Relaxed crystal structures

SiB2N3 (P-6), relaxed in r2SCAN:
{"group": "P-6", "cell": {"a": 5, "c": 17.375}, "sites": [["Si", "2g", 0, 0, 0.0697], ["Si", "2h", "1/3", "2/3", 0.0697], ["Si", "2i", "2/3", "1/3", 0.0697], ["N", "6l", 0.3334, 0, 0.1007], ["B", "2g", 0, 0, 0.3019], ["B", "6l", 0.4999, 0, 0.3017], ["N", "2i", "2/3", "1/3", 0.3014], ["N", "6l", 0.1668, 0.3333, 0.3018], ["N", "1b", 0, 0, 0.5], ["N", "3k", 0.5, 0, 0.5], ["B", "1f", "2/3", "1/3", 0.5], ["B", "3k", 0.1667, 0.3333, 0.5]]}

La2BN3 (Cmcm), relaxed in r2SCAN:
{"group": "Cmcm", "cell": {"a": 3.547, "b": 12.57, "c": 7.707}, "sites": [["La", "4a", 0, 0, 0], ["La", "4c", 0, 0.2725, 0.25], ["B", "4c", 0, 0.598, 0.25], ["N", "4c", 0, 0.4792, 0.25], ["N", "8f", 0, 0.658, 0.0871]]}

LaAl2N3 (Cmc21), relaxed in r2SCANh:
{"group": "Cmc2_1", "cell": {"a": 10.193, "b": 5.802, "c": 5.319}, "sites": [["La", "4a", 0, 0.2935, 0.98], ["Al", "8b", 0.1787, 0.8356, 0.0026], ["N", "8b", 0.2082, 0.8753, 0.3504], ["N", "4a", 0, 0.258, 0.473]]}

PrAl2N3 (Cmc21), relaxed in r2SCAN:
{"group": "Cmc2_1", "cell": {"a": 10.211, "b": 5.789, "c": 5.305}, "sites": [["Pr", "4a", 0, 0.2969, 0.98], ["Al", "8b", 0.1782, 0.8339, 0.001], ["N", "8b", 0.2053, 0.8741, 0.3508], ["N", "4a", 0, 0.2691, 0.4663]]}

Al2PuN3 (Cmc21), relaxed in r2SCAN:
{"group": "Cmc2_1", "cell": {"a": 10.167, "b": 5.79, "c": 5.206}, "sites": [["Pu", "4a", 0, 0.3052, 0.98], ["Al", "8b", 0.1772, 0.8381, 0.004], ["N", "8b", 0.2022, 0.8678, 0.3603], ["N", "4a", 0, 0.2679, 0.4612]]}
